Relaxed surfaces of TlW2Ta6Si8N20 (P-6m2)

Miller indices refer to the conventional cell with roughly a = 5.8 Å, c = 15.2 Å. A slab's termination, or an adsorbate's site, needn't be the most stable one. Unless it was free, the lattice is the bulk crystal's, which may come from another functional.

A (10-11) slab (60 N, 24 Si, 18 Ta, 3 Tl and 6 W atoms), relaxed in PBEsol with the first 55 atoms held:
111
Lattice="5.8454 0 0 2.9227 15.8913 0 0 0 30.6746" pbc="T T F"
N 2.923 15.726 12.119
N 5.845 15.768 12.105
Si 4.384 8.247 12.249
Si 7.306 8.247 12.249
W 2.923 11.337 12.396
Ta 5.845 11.312 12.385
Si 5.845 1.462 12.638
Si 2.923 1.498 12.65
N 4.362 9.871 12.78
N 7.329 9.871 12.78
N 2.923 7.432 12.854
N 5.845 7.478 12.88
W 2.923 13.995 13.29
Ta 5.845 14.022 13.295
N 1.453 1.741 13.627
N 4.393 1.741 13.627
N 4.381 12.398 13.641
N 7.31 12.398 13.641
N 4.362 14.932 14.481
N 7.329 14.932 14.481
Si 2.923 7.405 14.636
Si 5.845 7.441 14.647
Ta 4.381 10.504 14.789
Ta 7.31 10.504 14.789
Si 1.462 0.656 15.038
Si 4.384 0.656 15.038
Tl 5.845 3.914 15.242
N 2.923 9.027 15.18
N 5.845 9.052 15.216
N 1.453 6.621 15.267
N 4.393 6.621 15.267
Ta 4.381 13.214 15.7
Ta 7.31 13.214 15.7
N 2.923 0.888 16.006
N 5.845 0.94 16.012
N 2.923 11.591 16.042
N 5.845 11.59 16.045
N 5.845 14.113 16.917
N 2.923 14.155 16.904
Si 1.462 6.635 17.047
Si 4.384 6.635 17.047
Ta 2.923 9.699 17.183
W 5.845 9.724 17.195
Si 5.845 15.741 17.436
Si 2.923 15.776 17.449
N 4.407 8.258 17.579
N 7.284 8.258 17.579
N 5.845 5.82 17.652
N 2.923 5.865 17.678
Ta 2.923 12.41 18.094
W 5.845 12.383 18.088
N 1.47 0.129 18.426
N 4.375 0.129 18.426
N 4.387 10.785 18.44
N 7.304 10.785 18.44
Si 4.384 9.831 7.354
Si 7.307 9.831 7.354
Ta 2.923 13.014 7.587
N 4.412 11.584 7.74
N 7.279 11.584 7.74
W 5.845 13 7.739
N 5.845 9.136 8.11
N 2.923 9.164 8.132
Ta 2.923 15.629 8.492
W 5.845 15.557 8.611
N 4.332 14.042 8.861
N 7.359 14.042 8.861
Tl 2.923 4.74 8.988
N 1.484 0.789 9.444
N 4.361 0.789 9.444
Si 2.923 9.038 9.863
Si 5.845 9.039 9.851
Ta 4.375 12.133 9.962
Ta 7.316 12.133 9.962
Si 1.472 2.474 10.189
Si 4.373 2.474 10.189
N 2.923 10.703 10.401
N 5.845 10.701 10.367
N 4.385 8.296 10.491
N 7.306 8.296 10.491
Ta 4.375 14.861 10.896
Ta 7.316 14.861 10.896
N 5.845 2.445 11.215
N 2.923 2.485 11.248
N 2.923 13.22 11.237
N 5.845 13.227 11.229
N 4.404 13.238 19.328
N 7.287 13.238 19.328
Si 5.845 5.635 19.507
Si 2.923 5.745 19.469
Ta 4.418 8.779 19.696
Ta 7.273 8.779 19.696
N 5.845 7.407 19.947
N 2.923 7.472 19.939
Si 4.387 14.967 19.863
Si 7.304 14.967 19.863
N 1.494 4.985 19.958
N 4.351 4.985 19.958
N 2.923 10.059 20.592
N 5.845 10.034 20.655
Ta 4.398 11.621 20.712
Ta 7.293 11.621 20.712
N 2.923 15.144 20.737
N 5.845 15.157 20.751
Tl 2.923 3.146 21.013
N 2.923 12.509 21.697
N 5.845 12.505 21.735
Si 2.923 14.236 22.324
Si 5.845 14.243 22.335
N 4.381 14.491 23.09
N 7.31 14.491 23.09

A (11-20) slab (80 N, 32 Si, 24 Ta, 4 Tl and 8 W atoms), relaxed in PBEsol with the first 56 atoms held:
148
Lattice="10.1246 0 0 0 15.0634 0 0 0 26.6358" pbc="T T F"
N 1.687 0 11.857
N 6.746 0 11.857
Ta 0.003 1.43 11.857
W 5.062 1.402 11.857
N 1.687 2.705 11.857
N 6.724 2.67 11.857
Si 1.687 4.416 11.857
Si 6.75 4.378 11.857
N 8.437 4.906 11.857
N 3.385 4.958 11.857
Tl 5.062 7.532 11.857
N 3.385 10.106 11.857
N 8.437 10.157 11.857
Si 1.687 10.648 11.857
Si 6.75 10.686 11.857
N 1.687 12.358 11.857
N 6.724 12.394 11.857
Ta 0.003 13.634 11.857
W 5.062 13.661 11.857
N 4.22 0 13.315
N 9.283 0 13.321
Ta 2.529 1.43 13.315
Ta 7.592 1.43 13.321
N 4.232 2.67 13.295
N 9.294 2.67 13.34
Si 4.218 4.378 13.318
Si 9.281 4.378 13.318
N 0.839 4.958 13.327
N 5.901 4.958 13.309
N 0.839 10.106 13.327
N 5.901 10.106 13.309
Si 4.218 10.686 13.318
Si 9.281 10.686 13.318
N 4.232 12.394 13.295
N 9.294 12.394 13.34
Ta 2.529 13.634 13.315
Ta 7.592 13.634 13.321
N 1.684 0 14.779
N 6.75 0 14.779
W 0 1.402 14.779
Ta 5.066 1.43 14.779
N 1.661 2.67 14.779
N 6.75 2.705 14.779
Si 1.688 4.378 14.779
Si 6.75 4.416 14.779
N 3.375 4.906 14.779
N 8.447 4.958 14.779
Tl 0 7.532 14.779
N 8.447 10.106 14.779
N 3.375 10.157 14.779
Si 6.75 10.648 14.779
Si 1.688 10.686 14.779
N 1.661 12.394 14.779
N 6.75 12.358 14.779
Ta 5.066 13.634 14.779
W 0 13.661 14.779
N 4.11 2.691 7.267
N 4.11 12.373 7.267
Ta 2.648 1.394 7.463
Ta 2.648 13.67 7.463
N 4.112 0 7.601
N 5.885 5.091 7.609
N 5.885 9.972 7.609
Si 4.502 4.249 7.741
Si 4.502 10.815 7.741
Tl 7.709 7.532 7.791
N 1.545 2.692 8.636
N 1.545 12.371 8.636
N 1.751 0 8.892
Ta 5.114 1.46 8.86
N 6.701 2.704 8.934
Si 6.839 4.459 8.874
Si 6.839 10.604 8.874
N 6.701 12.359 8.934
Ta 5.114 13.604 8.86
N 3.389 4.871 8.975
N 8.399 5.075 9.012
N 8.399 9.989 9.012
N 3.389 10.193 8.975
N 6.569 0 9.111
W 0.093 1.313 9.065
W 0.093 13.751 9.065
Si 1.817 4.248 9.185
Si 1.817 10.816 9.185
Ta 7.525 1.444 10.328
N 9.272 2.656 10.271
Si 9.216 4.44 10.309
Si 9.216 10.623 10.309
N 9.272 12.407 10.271
Ta 7.525 13.619 10.328
N 4.196 0 10.416
N 9.184 0 10.411
Ta 2.532 1.439 10.361
N 4.24 2.652 10.373
N 0.836 4.919 10.401
N 0.836 10.144 10.401
N 4.24 12.412 10.373
Ta 2.532 13.624 10.361
Si 4.282 4.394 10.45
N 5.905 4.949 10.457
N 5.905 10.114 10.457
Si 4.282 10.669 10.45
N 4.122 0 16.225
N 9.258 0 16.22
Si 9.345 4.394 16.185
N 0.843 4.949 16.179
N 5.898 4.919 16.235
N 0.843 10.114 16.179
N 5.898 10.144 16.235
Si 9.345 10.669 16.185
Ta 2.463 1.444 16.308
Ta 7.594 1.439 16.275
N 9.302 2.652 16.263
Si 4.153 4.44 16.327
Si 4.153 10.623 16.327
N 9.302 12.412 16.263
Ta 2.463 13.619 16.308
Ta 7.594 13.624 16.275
N 4.21 2.656 16.365
N 4.21 12.407 16.365
N 1.507 0 17.524
Si 6.879 4.248 17.451
Si 6.879 10.816 17.451
W 5.156 1.313 17.571
N 3.337 5.075 17.624
N 3.337 9.989 17.624
W 5.156 13.751 17.571
N 6.814 0 17.744
N 1.639 2.704 17.702
N 8.451 4.871 17.661
N 8.451 10.193 17.661
N 1.639 12.359 17.702
Ta 0.051 1.46 17.775
Si 1.777 4.459 17.762
Si 1.777 10.604 17.762
Ta 0.051 13.604 17.775
N 6.607 2.692 18
N 6.607 12.371 18
Tl 2.647 7.532 18.845
Si 9.564 4.249 18.895
Si 9.564 10.815 18.895
N 9.175 0 19.035
N 0.823 5.091 19.027
N 0.823 9.972 19.027
Ta 7.71 1.394 19.172
Ta 7.71 13.67 19.172
N 9.172 2.691 19.368
N 9.172 12.373 19.368

A (11-21) slab (80 N, 32 Si, 24 Ta, 4 Tl and 8 W atoms), relaxed in PBEsol with the first 67 atoms held:
148
Lattice="10.1246 0 0 5.0623 15.3444 0 0 0 28.2826" pbc="T T F"
N 4.232 1.225 11.803
N 9.294 1.233 11.759
N 8.447 8.807 11.762
N 3.375 8.858 11.772
Si 6.75 9.34 11.866
Si 11.812 9.377 11.873
Si 4.218 2.906 12.106
Si 9.281 2.906 12.106
N 5.901 3.473 12.225
N 10.963 3.477 12.208
N 6.75 11.018 12.191
N 11.786 11.053 12.198
Ta 5.066 12.271 12.434
W 10.125 12.298 12.44
N 6.75 13.674 12.707
N 11.809 13.674 12.707
Ta 5.066 15.078 12.979
W 10.125 15.051 12.974
N 1.687 0.986 13.222
N 6.724 0.951 13.215
N 5.901 8.527 13.206
N 10.963 8.531 13.188
Si 4.218 9.098 13.307
Si 9.281 9.098 13.308
Si 6.75 2.628 13.541
Si 1.687 2.665 13.548
N 8.437 3.146 13.641
N 9.294 10.779 13.611
N 3.385 3.197 13.651
N 4.232 10.771 13.655
Ta 7.592 11.993 13.866
Ta 12.654 11.992 13.872
Tl 5.062 5.724 14.141
N 9.283 13.396 14.139
N 14.345 13.395 14.144
Ta 7.592 14.8 14.411
Ta 12.654 14.799 14.416
N 4.232 0.677 14.628
N 3.385 8.251 14.632
N 8.437 8.301 14.641
N 9.294 0.668 14.672
Si 6.75 8.82 14.742
Si 11.812 8.783 14.735
Si 4.218 2.349 14.975
Si 9.281 2.349 14.975
N 5.901 2.92 15.077
N 10.963 2.917 15.094
N 6.724 10.497 15.067
N 11.812 10.462 15.061
W 5.062 11.741 15.309
Ta 10.128 11.714 15.304
N 6.746 13.118 15.576
N 11.812 13.118 15.576
W 5.062 14.494 15.843
Ta 10.128 14.521 15.848
N 1.661 0.394 16.084
N 6.75 0.429 16.091
N 5.901 7.974 16.058
N 10.963 7.971 16.075
Si 4.218 8.541 16.177
Si 9.281 8.542 16.176
Si 1.688 2.071 16.41
Si 6.75 2.108 16.417
N 3.375 2.59 16.51
N 8.447 2.64 16.52
N 4.232 10.223 16.48
N 9.294 10.214 16.524
Tl 4.615 8.646 7.131
N 10.938 9.557 7.546
N 9.124 11.893 7.726
Si 9.512 10.253 7.873
Ta 7.688 13.109 8.171
N 9.129 14.492 8.554
Ta 2.624 0.573 8.72
N 4.074 1.855 8.757
Si 6.694 9.855 8.937
Si 11.851 9.861 8.938
N 3.345 9.33 8.967
N 8.417 9.458 8.964
N 6.609 11.648 9.135
N 11.756 11.594 9.333
N 5.903 4.087 9.447
Si 4.472 3.328 9.484
Ta 10.161 12.811 9.495
Tl 9.707 5.338 9.734
W 5.154 12.898 9.705
N 6.783 14.245 9.86
N 11.614 14.203 10.029
Ta 5.1 0.344 10.061
W 0.087 0.206 10.23
N 1.543 1.578 10.161
N 6.702 1.532 10.372
N 10.97 9.137 10.378
N 5.895 9.155 10.358
Si 4.193 9.615 10.387
Si 9.312 9.606 10.476
Si 1.629 3.31 10.634
Si 6.817 3.289 10.631
N 4.212 11.391 10.652
N 3.358 3.659 10.784
N 9.291 11.364 10.754
N 8.442 3.719 10.883
Ta 12.571 12.554 10.923
Ta 7.595 12.545 10.994
N 9.251 13.952 11.316
N 14.282 13.961 11.274
Ta 2.534 0.029 11.546
Ta 7.515 0.047 11.481
Ta 12.659 11.416 16.738
Ta 7.514 11.399 16.8
N 9.216 12.834 17.009
N 14.312 12.84 16.976
Ta 12.648 14.233 17.31
N 8.447 7.726 17.4
Ta 7.506 14.239 17.365
N 9.29 0.082 17.54
N 3.359 7.778 17.493
N 4.218 0.046 17.622
Si 6.821 8.15 17.648
Si 11.755 8.123 17.648
Si 9.35 1.841 17.793
Si 4.141 1.824 17.938
N 0.857 2.316 17.911
N 5.887 2.3 17.933
N 6.705 9.908 17.908
W 10.213 11.227 18.041
N 11.659 9.852 18.132
Ta 5.105 11.087 18.219
N 6.549 12.582 18.253
N 11.844 12.531 18.436
Tl 9.711 6.114 18.569
W 10.182 13.849 18.583
N 5.914 7.342 18.826
Si 4.477 8.084 18.796
Ta 5.096 13.96 18.794
Si 6.866 1.408 18.98
N 6.681 15.187 18.95
N 11.66 15.112 19.223
N 8.425 1.97 19.336
N 3.36 2.098 19.349
Si 1.772 1.59 19.376
N 4.084 9.558 19.525
Ta 12.763 10.831 19.57
N 4.073 12.266 19.733
Ta 12.749 13.609 20.131
Si 9.538 1.127 20.423
N 14.187 14.846 20.565
N 0.798 1.883 20.735

A (10-12) slab (60 N, 24 Si, 18 Ta, 3 Tl and 6 W atoms), relaxed in PBEsol with the first 69 atoms held:
111
Lattice="5.8454 0 0 0 18.1498 0 0 0 31.3242" pbc="T T F"
Si 0 4.162 11.672
N 1.464 9.208 12.013
N 4.381 9.208 12.013
N 1.453 3.207 12.053
N 4.393 3.207 12.053
W 2.923 10.842 12.096
Ta 0 10.866 12.108
Si 0 14.284 12.376
Si 2.923 14.253 12.355
N 0 5.565 12.647
N 2.923 5.55 12.605
Ta 1.464 7.078 12.618
Ta 4.381 7.078 12.618
N 1.47 14.26 13.383
N 4.375 14.26 13.383
N 1.484 11.43 13.492
N 4.362 11.43 13.492
Si 1.462 2.75 13.773
Si 4.384 2.75 13.773
N 0 1.804 14.142
N 0 7.794 14.117
N 2.923 7.795 14.115
N 2.923 1.841 14.179
Ta 1.464 9.452 14.213
Ta 4.381 9.452 14.213
Si 1.461 12.841 14.456
Si 4.384 12.841 14.456
N 1.439 4.175 14.715
N 4.407 4.175 14.715
W 0 5.69 14.733
Ta 2.923 5.669 14.715
N 0 12.809 15.451
N 2.923 12.857 15.471
Tl 2.923 15.929 15.515
N 0 9.997 15.625
N 2.923 10.041 15.624
Si 0 1.307 15.853
Si 2.923 1.338 15.874
N 1.459 6.384 16.214
N 4.387 6.384 16.214
N 1.47 0.383 16.255
N 4.375 0.383 16.255
W 0 8.018 16.297
Ta 2.923 8.043 16.31
Si 0 11.429 16.556
Si 2.923 11.46 16.578
N 0 2.726 16.807
N 2.923 2.741 16.848
Ta 1.458 4.255 16.82
Ta 4.387 4.255 16.82
N 1.453 11.436 17.585
N 4.393 11.436 17.585
N 1.439 8.606 17.694
N 4.407 8.606 17.694
Si 1.461 18.076 17.975
Si 4.384 18.076 17.975
N 0 4.971 18.316
N 2.923 4.97 18.319
N 2.923 17.13 18.343
Ta 1.458 6.628 18.415
Ta 4.387 6.628 18.415
N 0 17.167 18.38
Si 1.462 10.017 18.658
Si 4.384 10.017 18.658
N 1.484 1.351 18.917
N 4.362 1.351 18.917
Ta 0 2.845 18.916
W 2.923 2.866 18.934
N 2.923 9.985 19.652
Si 2.923 7.033 7.229
Si 0 6.903 7.806
N 1.478 6.086 7.917
N 4.368 6.086 7.917
N 0 8.56 8.129
N 2.923 8.46 8.39
Ta 1.518 9.955 8.455
Ta 4.328 9.955 8.455
Si 1.487 5.541 9.592
Si 4.359 5.541 9.592
Tl 0 15.18 9.803
N 2.923 10.625 9.923
N 0 10.66 9.888
N 2.923 4.639 9.988
N 0 4.701 10.002
Ta 1.497 12.251 10.008
Ta 4.349 12.251 10.008
N 1.481 7.025 10.509
N 4.364 7.025 10.509
Ta 0 8.519 10.469
W 2.923 8.53 10.521
N 0 12.894 11.304
N 2.923 12.784 11.411
Si 2.923 4.086 11.668
N 0 9.932 19.619
N 0 7.087 19.844
N 2.923 7.093 19.849
Tl 0 15.491 19.901
N 1.491 3.702 20.212
N 4.355 3.702 20.212
W 2.923 5.172 20.632
Ta 0 5.168 20.702
Si 0 8.612 20.798
Si 2.923 8.628 20.801
N 1.463 8.557 21.698
N 4.383 8.557 21.698
N 1.539 5.756 21.876
N 4.306 5.756 21.876
Si 1.464 7.238 22.959
Si 4.382 7.238 22.959
N 0 7.26 23.741
N 2.923 7.232 23.772

A (10-12) slab (100 N, 40 Si, 30 Ta, 5 Tl and 10 W atoms), relaxed in PBEsol with the first 69 atoms held:
185
Lattice="5.8454 0 0 0 18.1498 0 0 0 39.7271" pbc="T T F"
Si 2.923 1.338 15.874
N 1.459 6.384 16.214
N 4.387 6.384 16.214
N 1.47 0.383 16.255
N 4.375 0.383 16.255
W 0 8.018 16.297
Ta 2.923 8.043 16.31
Si 0 11.429 16.556
Si 2.923 11.46 16.578
N 0 2.726 16.807
N 2.923 2.741 16.848
Ta 1.458 4.255 16.82
Ta 4.387 4.255 16.82
N 1.453 11.436 17.585
N 4.393 11.436 17.585
N 1.439 8.606 17.694
N 4.407 8.606 17.694
Si 1.461 18.076 17.975
Si 4.384 18.076 17.975
N 0 4.971 18.316
N 2.923 4.97 18.319
N 2.923 17.13 18.343
Ta 1.458 6.628 18.415
Ta 4.387 6.628 18.415
N 0 17.167 18.38
Si 1.462 10.017 18.658
Si 4.384 10.017 18.658
N 1.484 1.351 18.917
N 4.362 1.351 18.917
Ta 0 2.845 18.916
W 2.923 2.866 18.934
N 0 10.033 19.673
N 2.923 9.985 19.652
Tl 0 13.105 19.717
N 0 7.217 19.825
N 2.923 7.173 19.827
Si 2.923 16.633 20.054
Si 0 16.664 20.075
N 1.464 3.56 20.415
N 4.381 3.56 20.415
Ta 0 5.219 20.511
W 2.923 5.194 20.499
N 1.453 15.709 20.456
N 4.393 15.709 20.456
Si 0 8.636 20.779
Si 2.923 8.605 20.758
Ta 1.464 1.431 21.021
Ta 4.381 1.431 21.021
N 0 18.067 21.05
N 2.923 18.052 21.008
N 1.47 8.613 21.786
N 4.375 8.613 21.786
N 1.484 5.783 21.895
N 4.362 5.783 21.895
Si 1.462 15.252 22.176
Si 4.384 15.252 22.176
N 0 2.146 22.52
N 2.923 2.148 22.518
N 0 14.306 22.545
Ta 1.464 3.804 22.616
Ta 4.381 3.804 22.616
N 2.923 14.343 22.582
Si 1.461 7.193 22.859
Si 4.384 7.193 22.859
W 0 0.042 23.136
Ta 2.923 0.021 23.118
N 1.439 16.677 23.118
N 4.407 16.677 23.118
N 0 7.161 23.854
Si 2.923 7.037 7.223
Si 0 6.922 7.805
N 1.474 6.096 7.921
N 4.371 6.096 7.921
N 0 8.584 8.112
N 2.923 8.479 8.375
Ta 1.523 9.979 8.447
Ta 4.323 9.979 8.447
Si 1.481 5.55 9.596
Si 4.364 5.55 9.596
N 0 10.679 9.882
N 2.923 10.652 9.916
Tl 0 15.391 9.871
N 2.923 4.65 9.997
N 0 4.694 10.015
Ta 1.494 12.278 10.015
Ta 4.351 12.278 10.015
N 1.479 7.04 10.5
N 4.366 7.04 10.5
Ta 0 8.54 10.457
W 2.923 8.545 10.506
N 0 12.986 11.283
N 2.923 12.825 11.403
Si 0 4.139 11.686
Si 2.923 4.128 11.681
N 1.455 9.23 11.987
N 4.39 9.23 11.987
N 1.459 3.239 12.082
N 4.386 3.239 12.082
W 2.923 10.849 12.086
Ta 0 10.904 12.086
Si 2.923 14.39 12.266
Si 0 14.402 12.415
N 0 5.587 12.638
N 2.923 5.589 12.602
Ta 1.461 7.096 12.607
Ta 4.384 7.096 12.607
N 1.48 14.227 13.403
N 4.365 14.227 13.403
N 1.48 11.433 13.468
N 4.365 11.433 13.468
Si 1.455 2.732 13.766
Si 4.39 2.732 13.766
N 0 7.801 14.109
N 2.923 7.808 14.106
N 0 1.816 14.163
N 2.923 1.848 14.193
Ta 1.46 9.457 14.205
Ta 4.385 9.457 14.205
Si 1.467 12.844 14.46
Si 4.379 12.844 14.46
N 1.443 4.18 14.716
N 4.403 4.18 14.716
W 0 5.695 14.729
Ta 2.923 5.678 14.708
N 0 12.786 15.443
Tl 2.923 15.981 15.391
N 2.923 12.833 15.472
N 0 9.997 15.617
N 2.923 10.041 15.611
Si 0 1.304 15.843
N 2.923 7.154 23.862
N 0 4.336 24.03
N 2.923 4.355 24.023
Si 0 13.841 24.313
Si 2.923 13.878 24.325
N 1.454 0.746 24.603
N 4.392 0.746 24.603
Tl 2.923 10.488 24.562
W 0 2.35 24.706
Ta 2.923 2.371 24.717
N 1.471 13.018 24.739
N 4.375 13.018 24.739
Si 0 5.787 24.981
Si 2.923 5.788 24.985
Ta 1.452 16.783 25.192
Ta 4.393 16.783 25.192
N 0 15.282 25.307
N 2.923 15.304 25.327
N 1.459 5.724 25.968
N 4.386 5.724 25.968
N 1.441 2.883 26.125
N 4.404 2.883 26.125
N 2.923 17.532 26.529
Si 1.485 12.607 26.568
Si 4.36 12.607 26.568
N 0 17.526 26.551
Ta 1.452 0.926 26.827
Ta 4.393 0.926 26.827
N 2.923 11.72 26.768
N 0 11.815 26.837
Si 1.456 4.349 27.075
Si 4.389 4.349 27.075
N 1.517 14.144 27.439
N 4.329 14.144 27.439
Ta 0 15.514 27.44
W 2.923 15.561 27.411
N 0 4.272 28.035
N 2.923 4.253 28.015
N 0 1.38 28.331
N 2.923 1.367 28.339
Tl 0 10.018 28.263
N 1.482 16.518 28.703
N 4.363 16.518 28.703
Si 0 2.982 29.242
Si 2.923 2.988 29.243
Ta 0 17.816 29.426
W 2.923 17.834 29.399
N 1.464 2.978 30.13
N 4.382 2.978 30.13
N 1.534 0.26 30.592
N 4.311 0.26 30.592
Si 1.467 1.851 31.581
Si 4.378 1.851 31.581
N 0 1.929 32.325
N 2.923 1.937 32.365

A (10-10) slab (60 N, 24 Si, 18 Ta, 3 Tl and 6 W atoms), relaxed in PBEsol with the first 56 atoms held:
111
Lattice="5.8454 0 0 0 15.0634 0 0 0 30.0902" pbc="T T F"
N 1.47 4.958 11.677
N 4.375 4.958 11.677
N 1.47 10.106 11.677
N 4.375 10.106 11.677
Ta 0 1.43 12.512
W 2.923 1.402 12.516
Tl 2.923 7.532 12.516
Ta 0 13.634 12.512
W 2.923 13.661 12.516
N 1.484 2.67 13.346
N 4.362 2.67 13.346
N 1.484 12.394 13.346
N 4.362 12.394 13.346
N 1.464 0 13.358
N 4.381 0 13.358
Si 1.461 4.378 13.36
Si 4.384 4.378 13.36
Si 1.461 10.686 13.36
Si 4.384 10.686 13.36
N 0 4.906 14.203
N 2.923 4.958 14.193
N 2.923 10.106 14.193
N 0 10.157 14.203
Ta 1.464 1.43 15.048
Ta 4.381 1.43 15.048
Ta 1.464 13.634 15.048
Ta 4.381 13.634 15.048
N 0 0 15.894
N 2.923 0 15.89
N 0 2.67 15.916
N 2.923 2.705 15.89
Si 0 4.378 15.89
Si 2.923 4.416 15.89
Si 2.923 10.648 15.89
Si 0 10.686 15.89
N 0 12.394 15.916
N 2.923 12.358 15.89
N 1.453 4.958 16.739
N 4.393 4.958 16.739
N 1.453 10.106 16.739
N 4.393 10.106 16.739
W 0 1.402 17.578
Ta 2.923 1.43 17.575
Tl 0 7.532 17.578
Ta 2.923 13.634 17.575
W 0 13.661 17.578
N 1.459 0 18.42
N 4.387 0 18.42
N 1.439 2.67 18.409
N 4.407 2.67 18.409
Si 1.462 4.378 18.422
Si 4.384 4.378 18.422
Si 1.462 10.686 18.422
Si 4.384 10.686 18.422
N 1.439 12.394 18.409
N 4.407 12.394 18.409
Ta 2.923 1.381 7.425
Ta 2.923 13.682 7.425
W 0 1.35 7.58
W 0 13.713 7.58
N 1.435 2.683 8.04
N 4.411 2.683 8.04
N 1.435 12.38 8.04
N 4.411 12.38 8.04
Si 1.452 4.48 8.197
Si 4.394 4.48 8.197
Si 1.452 10.584 8.197
Si 4.394 10.584 8.197
N 1.521 0 8.303
N 4.324 0 8.303
N 0 4.895 9.164
N 2.923 4.854 9.158
N 0 10.168 9.164
N 2.923 10.209 9.158
Ta 1.469 1.445 9.961
Ta 4.376 1.445 9.961
Ta 1.469 13.619 9.961
Ta 4.376 13.619 9.961
N 0 0 10.803
N 2.923 0 10.814
N 0 2.685 10.813
N 2.923 2.66 10.838
Si 0 4.421 10.827
Si 2.923 4.395 10.823
Si 0 10.642 10.827
Si 2.923 10.668 10.823
N 0 12.378 10.813
N 2.923 12.403 10.838
N 0 4.942 19.164
N 2.923 4.88 19.172
N 0 10.121 19.164
N 2.923 10.183 19.172
Ta 1.43 1.511 20.257
Ta 4.416 1.511 20.257
Ta 1.43 13.552 20.257
Ta 4.416 13.552 20.257
N 2.923 0 20.664
N 0 0 20.759
N 2.923 2.7 20.921
N 0 2.771 20.911
N 0 12.292 20.911
N 2.923 12.363 20.921
Si 2.923 4.498 20.97
Si 0 4.6 20.989
Si 0 10.463 20.989
Si 2.923 10.565 20.97
N 1.487 5.142 21.581
N 4.358 5.142 21.581
N 1.487 9.922 21.581
N 4.358 9.922 21.581
Tl 2.923 7.532 21.721

A (10-10) slab (60 N, 24 Si, 18 Ta, 3 Tl and 6 W atoms), relaxed in PBEsol with the first 37 atoms held:
111
Lattice="5.8454 0 0 0 15.0634 0 0 0 29.2415" pbc="T T F"
Ta 1.464 1.43 12.512
Ta 4.381 1.43 12.512
Ta 1.464 13.634 12.512
Ta 4.381 13.634 12.512
N 0 0 13.358
N 2.923 0 13.354
N 0 2.67 13.38
N 2.923 2.705 13.354
Si 0 4.378 13.354
Si 2.923 4.416 13.354
Si 2.923 10.648 13.354
Si 0 10.686 13.354
N 0 12.394 13.38
N 2.923 12.358 13.354
N 1.453 4.958 14.203
N 4.393 4.958 14.203
N 1.453 10.106 14.203
N 4.393 10.106 14.203
W 0 1.402 15.042
Ta 2.923 1.43 15.038
Tl 0 7.532 15.042
Ta 2.923 13.634 15.038
W 0 13.661 15.042
N 1.459 0 15.884
N 4.387 0 15.884
N 1.439 2.67 15.873
N 4.407 2.67 15.873
Si 1.462 4.378 15.886
Si 4.384 4.378 15.886
Si 1.462 10.686 15.886
Si 4.384 10.686 15.886
N 1.439 12.394 15.873
N 4.407 12.394 15.873
N 2.923 4.906 16.729
N 0 4.958 16.719
N 0 10.106 16.719
N 2.923 10.157 16.729
Ta 1.481 1.405 7.485
Ta 4.365 1.405 7.485
Tl 2.923 7.532 7.507
Ta 1.481 13.659 7.485
Ta 4.365 13.659 7.485
N 0 2.717 8.037
N 0 12.346 8.037
N 2.923 2.725 8.109
N 2.923 12.339 8.109
Si 0 4.546 8.175
Si 2.923 4.548 8.226
Si 0 10.517 8.175
Si 2.923 10.515 8.226
N 0 0 8.266
N 2.923 0 8.289
N 1.457 4.905 9.182
N 4.389 4.905 9.182
N 1.457 10.158 9.182
N 4.389 10.158 9.182
Ta 0 1.44 9.94
Ta 0 13.624 9.94
W 2.923 1.415 9.955
W 2.923 13.648 9.955
N 1.468 0 10.797
N 4.377 0 10.797
N 1.48 2.65 10.791
N 4.366 2.65 10.791
Si 1.466 4.396 10.833
Si 4.379 4.396 10.833
Si 1.466 10.667 10.833
Si 4.379 10.667 10.833
N 1.48 12.413 10.791
N 4.366 12.413 10.791
N 0 4.869 11.681
N 2.923 4.911 11.677
N 0 10.194 11.681
N 2.923 10.152 11.677
Ta 1.453 1.418 17.571
Ta 4.393 1.418 17.571
Ta 1.453 13.645 17.571
Ta 4.393 13.645 17.571
N 0 0 18.382
N 2.923 0 18.358
Si 0 4.41 18.434
Si 2.923 4.395 18.431
Si 0 10.653 18.434
Si 2.923 10.669 18.431
N 0 2.635 18.477
N 2.923 2.618 18.49
N 0 12.428 18.477
N 2.923 12.446 18.49
N 1.467 4.897 19.193
N 4.378 4.897 19.193
N 1.467 10.167 19.193
N 4.378 10.167 19.193
W 2.923 1.46 20.204
W 2.923 13.603 20.204
Ta 0 1.489 20.255
Ta 0 13.574 20.255
N 1.486 0 20.716
N 4.36 0 20.716
N 1.539 2.695 20.916
N 4.307 2.695 20.916
N 1.539 12.369 20.916
N 4.307 12.369 20.916
Si 1.431 4.506 20.978
Si 4.415 4.506 20.978
Si 1.431 10.557 20.978
Si 4.415 10.557 20.978
Tl 2.923 7.532 21.515
N 0 5.059 21.604
N 2.923 5.17 21.591
N 2.923 9.894 21.591
N 0 10.005 21.604
